Relaxed surfaces of Ni2AlGe3 (C2221)

Miller indices refer to the conventional cell with roughly a = 5.7 Å, b = 10.8 Å, c = 5.7 Å. A slab's termination, or an adsorbate's site, needn't be the most stable one. Unless it was free, the lattice is the bulk crystal's, which may come from another functional.

A (110) slab (4 Al, 12 Ge and 8 Ni atoms), relaxed in RPBE:
24
Lattice="5.7711 0 0 0 6.1883 0 0 0 23.1823" pbc="T T F"
Ge 5.525 0.119 6.915
Ni 1.453 1.712 7.421
Ge 2.937 3.571 7.775
Al 5.673 3.592 7.794
Ge 3.449 0.7 8.358
Ni 1.467 5.454 8.435
Ge 0.42 1.283 9.497
Ni 4.298 2.786 9.815
Al 2.86 4.734 10.323
Ge 5.741 4.747 10.34
Ni 4.267 0.497 10.902
Ge 2.299 2.056 11.023
Ge 5.185 2.523 12.159
Ni 1.382 4.082 12.281
Ge 2.856 6.019 12.842
Al 5.746 6.033 12.859
Ni 1.413 1.793 13.368
Ge 3.306 3.295 13.686
Ni 4.352 5.313 14.747
Ge 0.564 3.879 14.824
Ge 0.052 1.007 15.407
Al 2.788 0.986 15.389
Ni 4.339 2.866 15.761
Ge 2.639 4.46 16.268

A (110) slab with H added as an adsorbate (4 Al, 12 Ge, 1 H and 8 Ni atoms), relaxed in RPBE with the first 14 atoms held:
25
Lattice="5.7711 0 0 0 6.1883 0 0 0 23.1823" pbc="T T F"
Ge 5.525 0.119 5.665
Ni 1.453 1.712 6.171
Ge 2.937 3.571 6.525
Al 5.673 3.592 6.544
Ge 3.449 0.7 7.108
Ni 1.467 5.454 7.185
Ge 0.42 1.283 8.247
Ni 4.298 2.786 8.565
Al 2.86 4.734 9.073
Ge 5.741 4.747 9.09
Ni 4.267 0.497 9.652
Ge 2.299 2.056 9.773
Ge 5.185 2.523 10.909
Ni 1.382 4.082 11.031
Ge 2.848 6.016 11.572
Al 5.747 6.03 11.617
Ni 1.425 1.809 12.145
Ge 3.304 3.327 12.432
Ni 4.338 5.302 13.508
Ge 0.54 3.83 13.613
Ge 0.037 1.004 14.147
Al 2.764 0.969 14.119
Ni 4.246 2.889 14.597
Ge 2.585 4.611 15.034
H 3.228 2.06 15.478

A (110) slab with H added as an adsorbate (4 Al, 12 Ge, 1 H and 8 Ni atoms), relaxed in RPBE with the first 14 atoms held:
25
Lattice="5.7711 0 0 0 6.1883 0 0 0 23.1823" pbc="T T F"
Ge 5.525 0.119 5.665
Ni 1.453 1.712 6.171
Ge 2.937 3.571 6.525
Al 5.673 3.592 6.544
Ge 3.449 0.7 7.108
Ni 1.467 5.454 7.185
Ge 0.42 1.283 8.247
Ni 4.298 2.786 8.565
Al 2.86 4.734 9.073
Ge 5.741 4.747 9.09
Ni 4.267 0.497 9.652
Ge 2.299 2.056 9.773
Ge 5.185 2.523 10.909
Ni 1.382 4.082 11.031
Ge 2.834 6.036 11.583
Al 5.714 6.026 11.632
Ni 1.394 1.813 12.121
Ge 3.325 3.291 12.368
Ni 4.276 5.352 13.518
Ge 0.504 3.926 13.598
Al 2.731 1.041 14.121
Ge 5.74 1.069 14.143
Ni 4.241 2.947 14.492
Ge 2.526 4.589 15.011
H 2.147 4.779 16.521

A (110) slab with CO added as an adsorbate (4 Al, 1 C, 12 Ge, 8 Ni and 1 O atoms), relaxed in RPBE with the first 14 atoms held:
26
Lattice="5.7711 0 0 0 6.1883 0 0 0 23.1823" pbc="T T F"
Ge 5.525 0.119 5.665
Ni 1.453 1.712 6.171
Ge 2.937 3.571 6.525
Al 5.673 3.592 6.544
Ge 3.449 0.7 7.108
Ni 1.467 5.454 7.185
Ge 0.42 1.283 8.247
Ni 4.298 2.786 8.565
Al 2.86 4.734 9.073
Ge 5.741 4.747 9.09
Ni 4.267 0.497 9.652
Ge 2.299 2.056 9.773
Ge 5.185 2.523 10.909
Ni 1.382 4.082 11.031
Ge 2.832 6.034 11.586
Al 5.739 6.036 11.588
Ni 1.4 1.812 12.108
Ge 3.331 3.267 12.506
Ge 0.5 3.887 13.543
Ni 4.312 5.335 13.474
Ge 0.033 1.022 14.096
Al 2.784 1.052 14.107
Ni 4.278 2.941 14.74
Ge 2.522 4.656 14.962
C 4.554 2.811 16.499
O 4.715 2.686 17.639
